Relaxed structures from a DFT study of the aqueous equilibrium [TaO(OH)3(H2O)2] + C3H7NO2 ⇌ [TaO(C3H7NO2)(OH)3(H2O)] + H2O; ligand, in any protonation state: L-alaninate

They can include metastable forms and fragments. Learned potentials proposed many of the starting structures.

A dissolved species (3 C, 12 H, 1 N, 7 O and 1 Ta atoms, singlet), relaxed in B3LYP-D4 in a continuum of water:
24
pbc="F F F"
Ta -0.989 1.062 2.105
N 1.506 -0.916 -2.62
C 0.629 0.136 -2.023
C -0.689 0.222 -2.787
C 0.427 -0.165 -0.537
O -0.208 0.737 0.099
O 0.868 -1.226 -0.059
H 1.063 -1.846 -2.58
H 2.406 -0.988 -2.125
H 1.181 1.084 -2.104
H -1.296 1.037 -2.373
H -0.498 0.433 -3.849
H -1.252 -0.721 -2.7
O -1.835 2.584 1.758
O -2.366 -0.241 1.492
O 0.157 -1.05 2.501
O 0.848 1.773 2.419
O -1.443 0.914 4.02
H 1.707 -0.706 -3.607
H -2.14 -1.174 1.37
H 0.922 -0.986 3.094
H 0.525 -1.281 1.604
H 1.617 1.185 2.396
H -1.141 0.133 4.509

A dissolved species (3 C, 10 H, 1 N, 6 O and 1 Ta atoms, singlet), relaxed in B3LYP-D4 in a continuum of water:
21
pbc="F F F"
Ta 1.298 -0.407 1.192
N 0.507 -0.071 -0.935
C -0.193 1.224 -1.104
C -1.23 1.208 -2.218
C -0.755 1.639 0.261
O -0.192 1.047 1.279
O -1.629 2.491 0.376
H -0.138 -0.842 -1.14
H 1.267 -0.154 -1.616
H 0.58 1.979 -1.325
H -1.698 2.198 -2.32
H -0.75 0.952 -3.174
H -2.017 0.467 -2.006
O 2.724 0.621 1.038
O 1.234 -0.685 3.127
O -0.754 -1.686 1.172
O 2.011 -2.079 0.484
H 0.498 -1.169 3.531
H -0.707 -2.605 1.483
H -1.507 -1.289 1.639
H 1.452 -2.837 0.257

A dissolved species (3 C, 10 H, 1 N, 6 O and 1 Ta atoms, singlet), relaxed in B3LYP-D4 in a continuum of water:
21
pbc="F F F"
Ta -1.612 1.17 0.768
N 1.774 -0.729 0.256
C 1.361 -0.706 -1.177
C 0.467 -1.907 -1.485
C 0.635 0.605 -1.504
O 0.046 1.208 -0.524
O 0.627 1.005 -2.666
H 0.934 -0.607 0.9
H 2.234 -1.62 0.482
H 2.275 -0.748 -1.784
H 0.204 -1.903 -2.552
H -0.458 -1.872 -0.89
H 1.003 -2.841 -1.262
O -2.762 0.459 -0.368
O -2.753 1.137 2.369
O -1.683 3.12 0.56
O -0.439 -0.204 1.67
H 2.445 0.02 0.467
H -2.386 1.406 3.224
H -1.119 3.704 1.089
H -0.793 -0.694 2.426

A dissolved species (3 C, 8 H, 1 N, 5 O and 1 Ta atoms, singlet), relaxed in B3LYP-D4 in a continuum of water:
18
pbc="F F F"
Ta -1.422 -1.016 -0.238
N 0.724 -0.33 -0.653
C 1.247 0.629 0.349
C 1.008 2.076 -0.087
C 0.524 0.348 1.666
O -0.597 -0.315 1.537
O 0.95 0.75 2.741
H 0.798 0.052 -1.602
H 1.298 -1.18 -0.655
H 2.323 0.461 0.505
H 1.391 2.765 0.678
H -0.066 2.269 -0.235
H 1.538 2.272 -1.031
O -2.749 -1.99 0.794
O -1.034 -2.298 -1.638
O -2.304 0.317 -0.954
H -1.112 -2.103 -2.584
H -2.518 -2.707 1.404

A dissolved species with 12 outer waters (3 C, 34 H, 1 N, 18 O and 1 Ta atoms, singlet), relaxed in B3LYP-D4 in a continuum of water:
57
pbc="F F F"
Ta 0.773 0.625 0.782
N -0.043 1.273 -1.256
C -0.39 2.711 -1.296
C -1.416 3.061 -2.366
C -0.794 3.137 0.116
O -0.298 2.407 1.068
O -1.505 4.122 0.33
H -0.874 0.718 -1.494
H 0.659 1.069 -1.988
H 0.547 3.262 -1.49
H -1.593 4.145 -2.389
H -1.046 2.748 -3.354
H -2.373 2.553 -2.171
O 2.392 1.245 0.395
O 0.903 0.363 2.704
O -1.486 -0.112 0.969
O 0.96 -1.19 0.095
H 0.152 0.201 3.334
H -1.544 -1.083 1.12
H -2.07 0.341 1.634
H 0.271 -1.872 0.284
O -2.735 3.818 2.783
H -2.29 4.019 1.924
H -3.573 4.303 2.756
O -1.155 -2.804 0.707
H -1.102 -3.615 1.233
H -1.485 -3.06 -0.199
O -3.001 1.13 2.81
H -2.955 2.125 2.801
H -3.941 0.901 2.859
O 4.759 -2.255 -1.137
H 4.661 -1.682 -0.331
H 4.87 -3.155 -0.795
O 0.387 -3.447 -3.267
H 1.116 -2.874 -2.921
H 0.301 -3.207 -4.202
O 2.995 -1.412 3.22
H 2.631 -2.304 3.114
H 2.227 -0.809 3.08
O 4.447 -0.556 0.975
H 4.019 -0.951 1.769
H 3.791 0.12 0.689
O 2.017 0.71 -3.291
H 1.632 0.609 -4.174
H 2.162 -0.215 -2.967
O 2.26 -1.775 -2.184
H 1.789 -1.562 -1.337
H 3.173 -2.021 -1.897
O -1.964 -3.119 -1.832
H -2.236 -2.175 -1.881
H -1.138 -3.189 -2.368
O -1.118 0.012 4.465
H -1.338 -0.921 4.61
H -1.88 0.38 3.957
O -2.616 -0.425 -1.593
H -2.443 -0.274 -0.639
H -3.489 -0.042 -1.766

A dissolved species with 12 outer waters (3 C, 34 H, 1 N, 18 O and 1 Ta atoms, singlet), relaxed in B3LYP-D4 in a continuum of water:
57
pbc="F F F"
Ta 0.289 -1.171 -0.164
N -0.375 -0.74 -2.312
C -0.729 0.68 -2.525
C -1.707 0.895 -3.672
C -1.201 1.263 -1.191
O -0.827 0.609 -0.137
O -1.851 2.311 -1.14
H -1.19 -1.33 -2.506
H 0.357 -1.015 -2.99
H 0.213 1.215 -2.737
H -1.905 1.966 -3.815
H -1.282 0.494 -4.604
H -2.661 0.384 -3.469
O 1.887 -0.389 -0.419
O 0.23 -1.363 1.762
O -1.922 -1.89 -0.187
O 0.666 -2.984 -0.733
H -0.429 -1.943 2.221
H -1.966 -2.865 -0.047
H -2.482 -1.494 0.532
H 0.044 -3.7 -0.495
O 3.563 0.012 -2.509
H 3.603 0.97 -2.648
H 2.983 -0.103 -1.715
O 0.281 0.849 3.452
H 0.355 0.086 2.837
H 0.502 1.643 2.906
O 1.797 -1.193 -4.243
H 2.078 -2.116 -4.332
H 2.49 -0.769 -3.679
O -1.682 -2.986 2.848
H -1.711 -3.179 3.797
H -2.414 -2.346 2.67
O -2.083 3.328 1.364
H -2.587 4.155 1.344
H -2.068 2.988 0.433
O -3.324 -1.007 1.943
H -3.032 -0.149 2.369
H -4.292 -0.995 1.935
O 4.578 2.498 0.461
H 4.438 1.591 0.831
H 5.23 2.384 -0.247
O -2.448 1.217 3.133
H -1.493 1.054 3.333
H -2.427 1.984 2.516
O 1.923 2.453 -0.406
H 1.822 1.478 -0.442
H 2.873 2.575 -0.179
O 0.664 3.136 1.96
H -0.279 3.301 1.743
H 1.091 2.909 1.098
O 3.848 0.048 1.454
H 4.489 -0.675 1.386
H 3.141 -0.173 0.801
O -1.464 -4.48 0.525
H -1.55 -4.175 1.457
H -2.053 -5.244 0.434

A dissolved species with 12 outer waters (3 C, 36 H, 1 N, 19 O and 1 Ta atoms, singlet), relaxed in B3LYP-D4 in a continuum of water:
60
pbc="F F F"
Ta -1.695 1.076 0.221
N 1.143 0.116 -4.435
C -0.201 0.588 -4
C -1.288 0.153 -4.979
C -0.47 0.051 -2.592
O -1.195 0.806 -1.864
O -0.013 -1.056 -2.259
H 1.201 -0.911 -4.417
H 1.879 0.509 -3.776
H -0.147 1.684 -3.949
H -2.262 0.533 -4.641
H -1.081 0.562 -5.979
H -1.338 -0.945 -5.043
O -2.11 2.806 0.019
O -3.416 0.257 -0.302
O -0.997 -1.232 0.244
O 0.301 1.293 0.413
O -2.01 0.825 2.136
H 1.352 0.428 -5.391
H -3.562 -0.702 -0.259
H -0.345 -1.435 0.97
H -0.535 -1.364 -0.623
H 0.933 0.603 0.114
H -2.528 0.041 2.458
O 0.617 -1.686 2.351
H 0.986 -0.792 2.536
H 1.413 -2.26 2.244
O 3.053 -2.974 2.179
H 3.474 -2.085 2.136
H 3.271 -3.396 1.334
O -3.345 -1.338 3.112
H -3.382 -1.919 2.32
H -2.59 -1.667 3.65
O 2.777 1.241 -2.556
H 2.746 0.603 -1.806
H 2.261 2.013 -2.215
O -0.682 0.984 4.547
H -0.762 0.031 4.758
H -1.194 1.063 3.707
O -3.316 -2.592 0.624
H -2.399 -2.276 0.438
H -3.326 -3.535 0.4
O 1.506 0.964 2.857
H 0.837 1.038 3.578
H 1.033 1.235 2.033
O -1.17 4.202 -2.12
H -1.578 3.705 -1.363
H -1.492 3.749 -2.913
O 1.326 3.217 -1.289
H 0.524 3.61 -1.7
H 0.956 2.586 -0.625
O 3.769 -0.307 2.036
H 3.054 0.209 2.481
H 4.596 0.174 2.189
O 2.413 -0.401 -0.361
H 2.999 -0.385 0.431
H 2.183 -1.332 -0.497
O -1.009 -1.856 4.523
H -0.801 -2.574 5.138
H -0.363 -1.935 3.776

A dissolved species with 12 outer waters (3 C, 36 H, 1 N, 19 O and 1 Ta atoms, singlet), relaxed in B3LYP-D4 in a continuum of water:
60
pbc="F F F"
Ta -0.671 1.024 1.292
N 1.216 -1.093 -3.651
C 0.746 0.115 -2.915
C -0.504 0.689 -3.569
C 0.571 -0.229 -1.435
O -0.005 0.665 -0.741
O 1.014 -1.312 -0.997
H 0.453 -1.818 -3.748
H 2.008 -1.537 -3.169
H 1.564 0.852 -2.959
H -0.779 1.627 -3.073
H -0.308 0.902 -4.63
H -1.348 -0.012 -3.492
O -1.404 2.63 0.91
O -2.227 -0.081 0.712
O 0.27 -1.154 1.564
O 1.241 1.563 1.509
O -0.978 0.923 3.189
H 1.528 -0.839 -4.596
H -2.225 -1.056 0.784
H 0.931 -1.282 2.294
H 0.714 -1.354 0.701
H 1.879 1.594 0.76
H -0.888 0.117 3.764
O 2.592 1.156 3.769
H 3.52 1.375 3.602
H 2.112 1.364 2.916
O -0.841 -2.966 -3.837
H -0.833 -3.331 -2.92
H -0.641 -3.72 -4.413
O -1.81 -2.875 1.268
H -1.001 -2.359 1.498
H -1.551 -3.333 0.441
O 1.878 -1.429 3.706
H 2.271 -0.519 3.797
H 2.615 -2.057 3.732
O -0.587 -3.643 -1.167
H 0.033 -2.89 -1.059
H -0.039 -4.436 -1.061
O 0.208 4.703 0.25
H 0.851 4.829 0.964
H -0.375 3.96 0.557
O -2.578 3.336 -1.441
H -1.853 3.434 -2.076
H -2.132 3.104 -0.586
O 1.467 3.588 -1.905
H 1.021 4.041 -1.143
H 1.931 4.293 -2.381
O -0.689 -1.253 4.787
H -1.243 -2.012 4.486
H 0.228 -1.474 4.518
O 3.012 1.738 -0.616
H 3.836 2.167 -0.34
H 2.525 2.428 -1.133
O -3.682 0.724 -1.494
H -3.353 1.643 -1.597
H -3.178 0.393 -0.713
O -2.322 -3.348 3.922
H -2.189 -3.349 2.945
H -2.003 -4.213 4.221
